Relaxed structures: Pnma SrY2O4(001) on P-4m2 AlInP2(100) [zincblende (110)]

2 cells of SrY2O4(001) on 3 of AlInP2(100), with [010] along [011]; the film is strained by +2.2% and −2.2% in the plane and −0.3% along its normal. The learned potential PET-MAD placed the film on the substrate, for up to three pairs of terminations. DFT then relaxed up to 6 Å on each side of the interface, with the rest of the substrate held and the rest of the film rigid, and the same atoms of each slab alone.

The interface (15 Al, 15 In, 64 O, 30 P, 16 Sr and 32 Y atoms), relaxed in r2SCAN+rVV10:
172
Lattice="3.9996 5.688 0 -7.9992 5.688 0 0 0 56" pbc="T T F"
P -2.005 3.938 6.786
P 1.995 3.938 6.786
P -2.005 9.625 6.786
In -4.005 5.266 7.368
In -0.006 5.266 7.368
In -4.005 10.954 7.368
P 0 1.528 8.924
Al -1.999 2.82 8.875
P -4 7.216 8.924
P 0 7.216 8.924
Al -5.999 8.508 8.875
Al -1.999 8.508 8.875
P -1.998 4.105 10.917
P 2.001 4.105 10.917
P -1.999 9.793 10.917
In -3.997 5.67 10.964
In 0.002 5.67 10.964
In -3.997 11.358 10.964
P 0 1.55 12.932
Al -2 2.844 12.932
Al 2 2.844 12.932
P -4 7.238 12.932
P 0 7.238 12.932
Al -2 8.532 12.932
In 0 0 14.932
P -2 4.138 14.932
P 2 4.138 14.932
In -4 5.688 14.932
In 0 5.688 14.932
P -2 9.826 14.932
P 0 1.55 16.932
Al -2 2.844 16.932
Al 2 2.844 16.932
P -4 7.238 16.932
P 0 7.238 16.932
Al -2 8.532 16.932
In 0 0 18.932
P -2 4.138 18.932
P 2 4.138 18.932
In -4 5.688 18.932
In 0 5.688 18.932
P -2 9.826 18.932
Al -1.96 8.485 20.841
P -0.04 1.543 20.923
Al -1.997 2.866 20.933
Al 1.966 2.842 20.991
P -3.993 7.243 20.951
P 0.04 7.199 20.966
P -6.041 4.326 22.638
In 3.835 5.626 22.872
P -1.908 4.149 22.956
In -3.917 5.67 22.951
P 1.928 3.989 23.114
In 0.054 5.724 23.071
Al -2.074 8.334 24.158
Al -1.797 2.694 24.845
P -0.06 7.587 24.816
P -0.028 1.115 25.034
P -3.854 7.143 25.075
Al -6.09 8.144 25.077
O -1.715 3.132 26.55
O 1.819 2.692 26.876
O 0.413 5.593 26.851
Sr -3.643 4.236 27.389
Sr -1.487 6.903 27.394
Y 2.002 6.672 27.656
Y 0.037 3.82 27.842
Y -6.428 6.151 27.915
Y -4.2 8.886 27.852
O 3.626 5.301 28.008
O -2.015 9.512 27.968
O -4.138 6.566 28.184
O 0.39 7.791 28.908
O -1.717 4.945 28.986
O -0.492 2.084 29.268
O 1.329 4.731 29.46
O -4.113 8.758 30.014
O -6.166 5.976 30.051
Y -2.161 3.147 30.445
Y -3.883 6.484 30.404
Y -1.917 9.369 30.422
Y -0.166 5.979 30.489
Sr 3.364 5.549 30.711
Sr 1.414 2.708 30.939
O -3.894 4.338 31.206
O -1.873 7.234 31.208
O -0.721 4.235 31.718
O 1.351 7.056 31.66
O -4.647 7.031 32.462
O -2.648 9.875 32.462
O 0.139 1.504 32.925
O 2.139 4.348 32.925
Sr -2.568 5.552 33.247
Sr -0.568 8.396 33.247
Y 0.098 3.655 33.721
Y -6.158 5.973 33.689
Y 2.097 6.499 33.721
Y -4.158 8.817 33.689
O -2.147 3.122 34.088
O -0.148 5.966 34.088
O -4.527 4.813 34.837
O -2.528 7.657 34.837
O -5.616 7.727 35.208
O -3.616 10.571 35.208
O 0.002 3.731 35.957
O 2.002 6.575 35.957
Y -2.243 3.197 36.324
Y -0.243 6.04 36.324
Y -3.986 6.566 36.358
Y -1.986 9.41 36.358
Sr 0.423 1.301 36.798
Sr 2.423 4.145 36.798
O -2.285 5.348 37.124
O -0.285 8.192 37.124
O -5.5 5.513 37.582
O -3.501 8.357 37.582
O -1.5 2.668 38.39
O 0.5 5.512 38.39
O 1.714 2.504 38.849
O 3.714 5.348 38.849
Sr -3.576 4.148 39.175
Sr -1.576 6.992 39.175
Y 0.013 3.722 39.615
Y -6.243 6.039 39.649
Y 2.013 6.566 39.615
Y -4.244 8.883 39.649
O -3.998 6.574 40.015
O -1.999 9.419 40.015
O -1.617 4.884 40.766
O 0.383 7.728 40.766
O -0.527 1.97 41.135
O 1.473 4.814 41.135
O -6.147 5.965 41.886
O -4.147 8.809 41.886
Y -2.159 3.129 42.284
Y -0.159 5.973 42.284
Y -3.903 6.499 42.252
Y -1.903 9.343 42.252
Sr 1.431 2.707 42.727
Sr 3.431 5.551 42.727
O -3.86 4.348 43.05
O -1.86 7.192 43.05
O -0.645 4.184 43.51
O 1.354 7.028 43.51
O -4.647 7.031 44.316
O -2.648 9.875 44.316
O 0.108 1.517 44.741
O 2.108 4.361 44.741
Sr -2.617 5.592 45.138
Sr -0.618 8.436 45.138
Y -6.164 5.974 45.526
Y -4.164 8.818 45.526
Y 0.104 3.647 45.577
Y 2.104 6.492 45.577
O -2.151 3.118 45.915
O -0.151 5.962 45.915
O -4.559 4.836 46.661
O -2.559 7.68 46.661
O -5.778 7.833 46.942
O -3.778 10.677 46.942
Y -2.468 3.355 48.045
O -0.087 3.79 47.968
Y -0.468 6.199 48.045
O 1.912 6.634 47.968
Y -4.105 6.653 48.33
Y -2.106 9.497 48.33
Sr 0.367 1.334 48.455
Sr 2.366 4.178 48.455
O -2.351 5.398 48.704
O -0.351 8.242 48.704
O -5.857 5.76 49.23
O -3.857 8.604 49.23

The strained slab of Pnma SrY2O4(001) alone (64 O, 16 Sr and 32 Y atoms), relaxed in r2SCAN+rVV10:
112
Lattice="3.9996 5.688 0 -7.9992 5.688 0 0 0 35.84" pbc="T T F"
O -1.835 2.897 6.694
O 0.165 5.742 6.694
O 1.658 2.548 7.209
O 3.657 5.392 7.209
Sr -3.605 4.157 7.464
Sr -1.605 7.001 7.465
Y -0.093 3.798 7.605
Y 1.908 6.642 7.606
Y -6.447 6.184 7.839
Y -4.447 9.028 7.839
O -4.074 6.623 7.928
O -2.074 9.467 7.929
O -1.757 4.974 8.962
O 0.242 7.819 8.963
O -0.563 1.996 9.258
O 1.437 4.84 9.258
O -6.151 5.962 9.97
O -4.152 8.806 9.97
Y -3.899 6.495 10.318
Y -1.898 9.338 10.317
Y -2.159 3.127 10.395
Y -0.16 5.971 10.395
Sr 1.39 2.739 10.78
Sr 3.391 5.583 10.781
O -3.893 4.363 11.134
O -1.893 7.207 11.134
O -0.669 4.204 11.614
O 1.33 7.048 11.614
O -4.645 7.025 12.382
O -2.645 9.869 12.382
O 0.142 1.499 12.846
O 2.142 4.343 12.846
Sr -2.565 5.546 13.168
Sr -0.565 8.39 13.168
Y 0.1 3.649 13.642
Y -6.155 5.967 13.61
Y 2.1 6.493 13.642
Y -4.155 8.811 13.61
O -2.145 3.117 14.009
O -0.145 5.961 14.009
O -4.525 4.807 14.758
O -2.525 7.651 14.758
O -5.613 7.721 15.128
O -3.613 10.565 15.128
O 0.005 3.725 15.878
O 2.005 6.569 15.878
Y -2.24 3.191 16.245
Y -0.241 6.035 16.245
Y -3.984 6.561 16.278
Y -1.984 9.405 16.278
Sr 0.426 1.296 16.719
Sr 2.425 4.14 16.719
O -2.282 5.342 17.045
O -0.282 8.186 17.045
O -5.498 5.507 17.503
O -3.498 8.351 17.503
O -1.498 2.662 18.311
O 0.502 5.506 18.311
O 1.717 2.498 18.77
O 3.717 5.342 18.77
Sr -3.574 4.142 19.095
Sr -1.574 6.986 19.095
Y 0.016 3.717 19.536
Y 2.015 6.561 19.536
Y -6.241 6.033 19.57
Y -4.241 8.877 19.57
O -3.996 6.569 19.936
O -1.996 9.413 19.936
O -1.614 4.878 20.687
O 0.385 7.722 20.687
O -0.525 1.965 21.055
O 1.475 4.809 21.055
O -6.145 5.96 21.806
O -4.145 8.803 21.806
Y -2.156 3.123 22.205
Y -0.156 5.967 22.205
Y -3.901 6.493 22.173
Y -1.901 9.337 22.173
Sr 1.434 2.701 22.647
Sr 3.434 5.545 22.647
O -3.857 4.342 22.971
O -1.858 7.186 22.971
O -0.643 4.179 23.431
O 1.357 7.023 23.431
O -4.645 7.025 24.237
O -2.645 9.869 24.237
O 0.111 1.511 24.662
O 2.111 4.355 24.662
Sr -2.615 5.586 25.059
Sr -0.615 8.43 25.059
Y -6.161 5.968 25.447
Y -4.162 8.812 25.447
Y 0.107 3.642 25.498
Y 2.106 6.486 25.498
O -2.148 3.112 25.836
O -0.148 5.956 25.836
O -4.556 4.831 26.582
O -2.556 7.675 26.582
O -5.775 7.827 26.863
O -3.776 10.671 26.863
O -0.085 3.784 27.889
O 1.915 6.628 27.889
Y -2.465 3.349 27.966
Y -0.466 6.193 27.966
Y -4.103 6.648 28.251
Y -2.103 9.492 28.251
Sr 0.369 1.329 28.375
Sr 2.369 4.173 28.375
O -2.348 5.392 28.625
O -0.348 8.236 28.625
O -5.854 5.754 29.151
O -3.854 8.598 29.151

The interface (15 Al, 15 In, 64 O, 30 P, 16 Sr and 32 Y atoms), relaxed in r2SCAN+rVV10:
172
Lattice="3.9996 5.688 0 -7.9992 5.688 0 0 0 56" pbc="T T F"
P -0.003 1.447 6.715
P -4.002 7.135 6.715
P -0.003 7.135 6.715
Al -2.002 2.474 7.389
Al -6.002 8.162 7.389
Al -2.002 8.162 7.389
In 0.002 0.021 8.84
In -3.998 5.709 8.84
In 0.002 5.709 8.84
P -2 4.163 9.007
P 2 4.163 9.007
P -2 9.851 9.007
P 0.001 1.526 10.927
P -3.999 7.214 10.927
P 0.001 7.214 10.927
Al -1.999 2.829 10.984
Al -5.998 8.517 10.984
Al -1.998 8.517 10.984
In 0 0 12.956
P -2 4.138 12.956
P 2 4.138 12.956
In -4 5.688 12.956
In 0 5.688 12.956
P -2 9.826 12.956
P 0 1.55 14.956
Al -2 2.844 14.956
Al 2 2.844 14.956
P -4 7.238 14.956
P 0 7.238 14.956
Al -2 8.532 14.956
In 0 0 16.956
P -2 4.138 16.956
P 2 4.138 16.956
In -4 5.688 16.956
In 0 5.688 16.956
P -2 9.826 16.956
P 0 1.55 18.955
Al -2 2.844 18.955
Al 2 2.844 18.955
P -4 7.238 18.955
P 0 7.238 18.955
Al -2 8.532 18.955
In -4.018 5.624 20.901
In 0.007 5.71 20.95
P -2.037 9.818 20.944
In -0.025 0.02 20.992
P -1.975 4.133 20.989
P 1.978 4.137 20.953
P -4.014 7.198 22.826
P 0.005 7.331 22.915
Al -5.987 8.509 22.936
Al -1.987 2.887 23.029
Al -2.067 8.549 22.971
P -0.019 1.527 23.081
In 0.173 5.59 24.66
In -4.028 11.103 24.88
P 1.969 3.886 25.03
P -2.02 4.322 25.02
P -1.999 9.616 25.035
In -4.423 6.137 25.072
O -1.656 3.5 26.478
O 0.378 6.354 26.682
O -0.14 0.392 27.099
Sr -1.508 7.673 27.387
Sr -3.495 4.806 27.68
Y -1.934 1.575 27.799
Y 0.132 4.427 27.821
Y -6.133 6.77 27.894
Y -4.169 9.603 27.915
O 1.829 3.193 28.181
O -5.918 4.458 28.268
O -3.819 7.333 28.282
O -3.58 2.732 28.987
O -1.489 5.525 28.984
O -0.617 2.669 29.297
O 1.537 5.671 29.311
O -6.076 6.642 30.107
O -4.049 9.582 30.118
Y -5.826 4.37 30.487
Y -0.088 6.692 30.501
Y -3.83 7.238 30.505
Y -2.061 3.817 30.551
Sr 1.514 3.425 30.777
Sr -0.501 0.591 30.943
O -3.77 5.072 31.241
O -1.794 7.892 31.291
O -0.551 4.896 31.72
O -2.603 2.065 31.757
O -6.567 4.901 32.532
O -4.567 7.745 32.532
O 0.22 2.219 32.996
O 2.22 5.063 32.996
Sr -4.487 3.422 33.318
Sr -2.487 6.266 33.318
Y -1.822 1.525 33.792
Y 0.178 4.369 33.792
Y -6.078 6.687 33.76
Y -4.078 9.531 33.76
O -2.067 3.836 34.159
O -0.067 6.68 34.159
O -4.447 5.527 34.908
O -2.447 8.371 34.908
O -7.535 5.597 35.279
O -5.535 8.441 35.279
O -1.917 1.601 36.028
O 0.082 4.445 36.028
Y -2.163 3.911 36.395
Y -5.906 4.436 36.429
Y -0.163 6.755 36.395
Y -3.906 7.28 36.429
Sr 0.503 2.015 36.87
Sr 2.503 4.86 36.87
O -4.204 3.218 37.195
O -2.204 6.062 37.195
O -5.42 6.227 37.653
O -3.42 9.071 37.653
O -1.42 3.382 38.461
O 0.58 6.226 38.461
O -0.205 0.374 38.92
O 1.795 3.218 38.92
Sr -3.496 4.862 39.246
Sr -1.496 7.706 39.246
Y -1.906 1.592 39.686
Y 0.093 4.436 39.686
Y -6.163 6.753 39.72
Y -4.163 9.597 39.72
O -5.918 4.445 40.086
O -3.918 7.289 40.086
O -3.536 2.754 40.837
O -1.537 5.598 40.837
O -0.447 2.684 41.206
O 1.553 5.528 41.206
O -6.067 6.679 41.957
O -4.067 9.523 41.957
Y -5.823 4.369 42.323
Y -3.823 7.213 42.323
Y -2.078 3.843 42.355
Y -0.078 6.687 42.355
Sr -0.488 0.577 42.797
Sr 1.512 3.421 42.797
O -3.78 5.062 43.121
O -1.78 7.906 43.121
O -2.565 2.054 43.581
O -0.565 4.899 43.581
O -6.567 4.901 44.388
O -4.567 7.745 44.388
O 0.189 2.231 44.812
O 2.189 5.075 44.812
Sr -4.537 3.462 45.209
Sr -2.537 6.306 45.209
Y -1.816 1.518 45.648
Y 0.184 4.362 45.648
Y -6.084 6.688 45.597
Y -4.084 9.532 45.597
O -2.07 3.832 45.986
O -0.071 6.676 45.986
O -4.478 5.55 46.732
O -2.478 8.394 46.732
O -7.697 5.703 47.013
O -5.698 8.547 47.013
O -2.007 1.66 48.039
O -0.007 4.504 48.039
Y -2.388 4.069 48.116
Y -0.388 6.913 48.116
Y -6.025 4.523 48.401
Y -4.025 7.367 48.401
Sr 0.447 2.049 48.526
Sr 2.447 4.893 48.526
O -4.27 3.268 48.775
O -2.27 6.112 48.775
O -5.777 6.474 49.301
O -3.777 9.318 49.301
